Relaxed surfaces of CrCoSi (Pnma)

Miller indices refer to the conventional cell with roughly a = 5.8 Å, b = 3.6 Å, c = 6.8 Å. A slab's termination, or an adsorbate's site, needn't be the most stable one. Unless it was free, the lattice is the bulk crystal's, which may come from another functional.

A (101) slab (12 Co, 12 Cr and 12 Si atoms), relaxed in r2SCAN:
36
Lattice="3.6725 0 0 0 8.8854 0 0 0 26.1693" pbc="T T F"
Si 0.918 6.676 7.144
Cr 2.754 8.441 7.343
Cr 0.918 4.189 7.431
Co 2.754 2.229 7.812
Si 0.918 1.084 8.102
Co 2.754 6.087 8.283
Co 0.918 7.859 9.071
Si 2.754 4.018 9.157
Co 0.918 2.791 9.603
Cr 2.754 0.85 9.988
Cr 0.918 5.442 10.178
Si 2.754 7.219 10.225
Si 0.918 1.656 11.538
Cr 2.754 3.431 11.612
Cr 0.918 8.038 11.778
Co 2.754 6.085 12.161
Si 0.918 4.854 12.632
Co 2.754 1.037 12.698
Co 0.918 2.78 13.471
Si 2.754 7.848 13.538
Co 0.918 6.617 14.008
Cr 2.754 4.665 14.392
Cr 0.918 0.386 14.558
Si 2.754 2.162 14.631
Si 0.918 5.484 15.945
Cr 2.754 7.261 15.992
Cr 0.918 2.968 16.181
Co 2.754 1.026 16.566
Si 0.918 8.685 17.012
Co 2.754 4.844 17.098
Co 0.918 6.616 17.887
Si 2.754 2.734 18.067
Co 0.918 1.589 18.357
Cr 2.754 8.515 18.739
Cr 0.918 4.262 18.826
Si 2.754 6.028 19.026

A (210) slab (20 Co, 20 Cr and 20 Si atoms), relaxed in r2SCAN:
60
Lattice="6.7103 0 0 0 9.374 0 0 0 24.7446" pbc="T T F"
Si 0.846 0.394 7.119
Si 2.509 5.082 7.118
Cr 2.159 2.54 7.41
Cr 1.196 7.227 7.41
Co 0.438 4.529 7.698
Co 2.917 9.216 7.698
Co 6.321 2.128 7.897
Co 3.745 6.814 7.898
Cr 4.539 4.106 8.301
Cr 5.526 8.793 8.3
Si 4.204 1.557 8.359
Si 5.861 6.244 8.359
Si 0.83 3.187 9.43
Si 2.525 7.874 9.43
Cr 1.216 0.673 9.655
Cr 2.139 5.36 9.655
Co 2.953 2.697 9.981
Co 0.402 7.384 9.981
Co 3.763 0.214 10.189
Co 6.303 4.901 10.189
Cr 5.473 2.21 10.501
Cr 4.593 6.897 10.501
Si 4.185 4.415 10.772
Si 5.88 9.102 10.771
Si 2.531 1.335 11.716
Si 0.825 6.022 11.716
Cr 1.226 3.524 11.885
Cr 2.129 8.211 11.885
Co 0.401 0.893 12.269
Co 2.954 5.58 12.269
Co 3.756 3.053 12.476
Co 6.309 7.74 12.476
Cr 4.581 0.422 12.86
Cr 5.484 5.109 12.86
Si 5.886 2.611 13.028
Si 4.18 7.298 13.028
Si 2.525 4.218 13.973
Si 0.83 8.904 13.973
Cr 2.118 1.736 14.244
Cr 1.238 6.423 14.244
Co 0.407 3.732 14.556
Co 2.948 8.419 14.556
Co 6.308 1.249 14.763
Co 3.757 5.936 14.763
Cr 4.571 3.273 15.089
Cr 5.495 7.96 15.089
Si 4.185 0.758 15.315
Si 5.881 5.446 15.314
Si 0.849 2.389 16.386
Cr 2.171 4.527 16.444
Si 2.506 7.076 16.386
Cr 1.184 9.213 16.444
Co 2.966 1.818 16.847
Co 0.39 6.506 16.847
Co 6.272 4.104 17.046
Co 3.794 8.791 17.047
Cr 5.514 1.406 17.335
Cr 4.551 6.093 17.335
Si 4.201 3.551 17.626
Si 5.865 8.238 17.626

A (112) slab (20 Co, 20 Cr and 20 Si atoms), relaxed in r2SCAN:
60
Lattice="6.8854 0 0 -2.9677 9.1449 0 0 0 24.6697" pbc="T T F"
Si 2.269 2.309 7.209
Si -0.234 4.564 7.221
Co 1.065 6.371 7.215
Cr 4.268 3.85 7.578
Co 1.567 0.256 7.749
Cr 3.005 8.392 7.7
Co 4.109 1.238 7.846
Cr -0.18 2.152 8.006
Cr -1.458 6.59 8.137
Si 3.029 5.926 8.2
Si 0.491 8.29 8.164
Co 1.662 4.125 8.346
Co -0.751 4.296 9.442
Si 0.336 0.227 9.591
Si 4.774 2.494 9.566
Cr 2.359 1.782 9.721
Cr 1.075 6.299 9.796
Co 3.659 7.215 10.002
Co -0.778 8.235 10.078
Cr 4.769 0.028 10.248
Cr 3.531 4.559 10.349
Si 1.118 3.831 10.528
Si -1.357 6.118 10.604
Co -0.258 2.035 10.72
Co 4.178 2.187 11.703
Si 2.803 0.399 11.806
Si 2.301 7.238 11.811
Cr -2.588 8.8 12.039
Cr -0.883 4.149 12.121
Co 1.718 5.118 12.276
Co 4.159 6.137 12.395
Cr -0.126 7.106 12.549
Cr 1.579 2.455 12.631
Si 6.041 1.711 12.865
Si 3.575 4.017 12.86
Co 1.699 9.068 12.967
Co 2.216 0.075 13.95
Si 0.348 5.137 14.066
Si -2.127 7.425 14.142
Cr 2.345 6.696 14.321
Cr 4.076 2.083 14.423
Co -0.231 3.02 14.592
Co 2.217 4.04 14.668
Cr 6.485 0.328 14.949
Cr 4.802 4.957 14.874
Si 1.623 1.884 15.079
Si 1.103 8.761 15.104
Co -0.258 6.959 15.229
Co 4.214 7.131 16.325
Si 5.385 2.965 16.506
Cr 0.449 4.665 16.533
Si 2.847 5.329 16.47
Cr -0.829 9.103 16.664
Co 4.735 0.872 16.825
Co 0.392 1.854 16.921
Cr 2.872 2.863 16.97
Cr 1.609 7.405 17.093
Si -0.775 6.692 17.449
Co 4.811 4.885 17.455
Si 3.607 8.946 17.461

A (100) slab (16 Co, 16 Cr and 16 Si atoms, net moment 2.9 μB), relaxed in r2SCAN with the first 18 atoms held:
48
Lattice="6.7103 0 0 0 7.345 0 0 0 25.9284" pbc="T T F"
Co 2.954 2.754 11.037
Co 2.954 6.427 11.037
Si 4.181 0.918 11.502
Si 4.181 4.591 11.502
Si 0.826 2.754 11.753
Si 0.826 6.427 11.753
Co 6.309 0.918 12.219
Co 6.309 4.591 12.219
Cr 2.122 0.918 12.964
Cr 2.122 4.591 12.964
Cr 4.588 2.754 13.203
Cr 4.588 6.427 13.203
Co 0.401 2.754 13.949
Co 0.401 6.427 13.949
Si 5.885 0.918 14.414
Si 5.885 4.591 14.414
Si 2.529 2.754 14.665
Si 2.529 6.427 14.665
Cr 1.775 0.918 7.41
Cr 4.515 2.712 7.521
Cr 4.515 6.469 7.521
Co 0.383 2.76 8.146
Co 0.383 6.422 8.146
Si 5.933 0.918 8.428
Si 5.872 4.591 8.412
Si 2.487 2.843 8.853
Si 2.487 6.339 8.853
Co 3.755 0.918 9.256
Co 3.787 4.591 9.295
Cr 1.234 0.918 10.041
Cr 1.161 4.591 10.036
Cr 5.49 2.745 10.286
Cr 5.49 6.436 10.286
Co 3.746 0.918 15.125
Co 3.759 4.591 15.113
Cr 1.219 0.918 15.92
Cr 1.207 4.591 15.9
Cr 5.493 2.734 16.129
Cr 5.493 6.447 16.129
Co 2.967 2.806 16.84
Co 2.967 6.376 16.84
Si 4.284 4.591 17.333
Si 3.976 0.918 17.366
Si 0.912 2.661 17.713
Si 0.912 6.52 17.713
Co 6.209 0.918 17.881
Co 6.418 4.591 17.914
Cr 2.186 4.591 18.603

A (201) slab (16 Co, 16 Cr and 16 Si atoms), relaxed in r2SCAN:
48
Lattice="3.6725 0 0 0 14.6299 0 0 0 24.2006" pbc="T T F"
Si 0.918 1.803 7.156
Co 2.754 3.069 7.185
Cr 0.918 5.108 7.42
Co 0.918 14.222 7.464
Cr 0.918 11.506 7.802
Si 0.918 7.592 7.868
Si 2.754 13.186 8.187
Cr 2.754 9.194 8.549
Cr 2.754 1.086 8.813
Co 2.754 6.62 8.763
Co 0.918 3.066 9.047
Si 2.754 4.373 8.987
Co 2.754 11.578 9.773
Si 0.918 10.233 9.909
Cr 0.918 13.564 9.964
Co 0.918 8 10.094
Cr 0.918 5.387 10.412
Si 0.918 1.388 10.544
Si 2.754 7.063 10.969
Cr 2.754 3.065 11.155
Co 2.754 0.45 11.463
Cr 2.754 9.544 11.505
Si 2.754 12.856 11.613
Co 0.918 11.54 11.711
Co 2.754 5.409 12.49
Si 0.918 4.092 12.588
Co 0.918 1.869 12.738
Cr 0.918 7.405 12.696
Cr 0.918 13.884 13.046
Si 0.918 9.885 13.232
Si 2.754 0.931 13.657
Cr 2.754 11.561 13.789
Co 2.754 8.948 14.107
Cr 2.754 3.385 14.236
Si 2.754 6.715 14.292
Co 0.918 5.37 14.428
Si 0.918 12.575 15.213
Co 2.754 13.883 15.153
Cr 0.918 1.233 15.388
Co 0.918 10.329 15.437
Cr 0.918 7.755 15.652
Si 0.918 3.762 16.014
Si 2.754 9.358 16.333
Cr 2.754 5.442 16.399
Co 2.754 2.726 16.737
Cr 2.754 11.842 16.782
Si 2.754 0.515 17.045
Co 0.918 13.879 17.015

A (013) slab (24 Co, 24 Cr and 24 Si atoms), relaxed in r2SCAN:
72
Lattice="5.8242 0 0 0 12.9002 0 0 0 24.5909" pbc="T T F"
Si 1.556 1.914 7.242
Si 1.356 8.365 7.242
Cr 0.136 6.148 7.252
Cr 2.777 12.598 7.252
Co 1.994 4.093 7.45
Co 0.918 10.543 7.45
Co 3.776 2.116 7.649
Co 4.96 8.566 7.649
Si 4.193 4.337 7.659
Si 4.543 10.787 7.659
Cr 5.652 0.161 7.879
Cr 3.085 6.611 7.879
Cr 0.11 2.981 9
Cr 2.802 9.431 9
Si 1.335 5.231 9.226
Si 1.577 11.681 9.226
Co 2.051 0.992 9.306
Co 0.862 7.442 9.306
Co 4.933 5.438 9.545
Co 3.803 11.889 9.545
Si 4.238 1.209 9.664
Si 4.499 7.659 9.664
Cr 3.044 3.457 9.814
Cr 5.692 9.907 9.814
Cr 2.787 6.307 10.968
Cr 0.125 12.757 10.968
Si 1.321 2.103 11.105
Si 1.592 8.553 11.105
Co 0.861 4.304 11.206
Co 2.051 10.754 11.206
Co 4.952 2.316 11.473
Co 3.784 8.766 11.473
Si 4.496 4.528 11.569
Si 4.241 10.979 11.569
Cr 3.035 0.321 11.721
Cr 5.702 6.771 11.721
Cr 2.79 3.169 12.87
Cr 0.122 9.619 12.87
Si 1.584 5.412 13.022
Si 1.329 11.862 13.022
Co 0.872 1.175 13.118
Co 2.04 7.625 13.118
Co 3.773 5.637 13.385
Co 4.963 12.087 13.385
Si 4.504 1.387 13.485
Si 4.233 7.837 13.485
Cr 5.699 3.634 13.623
Cr 3.038 10.084 13.623
Cr 2.78 0.034 14.776
Cr 0.132 6.484 14.776
Si 1.587 2.281 14.927
Si 1.325 8.731 14.927
Co 2.021 4.502 15.046
Co 0.891 10.952 15.046
Co 3.774 2.499 15.285
Co 4.963 8.949 15.285
Si 4.247 4.71 15.365
Si 4.489 11.16 15.365
Cr 5.714 0.51 15.59
Cr 3.022 6.96 15.59
Cr 0.173 3.329 16.712
Cr 2.74 9.779 16.712
Co 2.048 1.375 16.942
Si 1.281 5.604 16.932
Co 0.864 7.825 16.942
Si 1.631 12.054 16.932
Co 4.906 5.847 17.141
Co 3.831 12.297 17.141
Si 4.268 1.576 17.35
Cr 3.047 3.792 17.339
Si 4.468 8.026 17.35
Cr 5.689 10.242 17.339
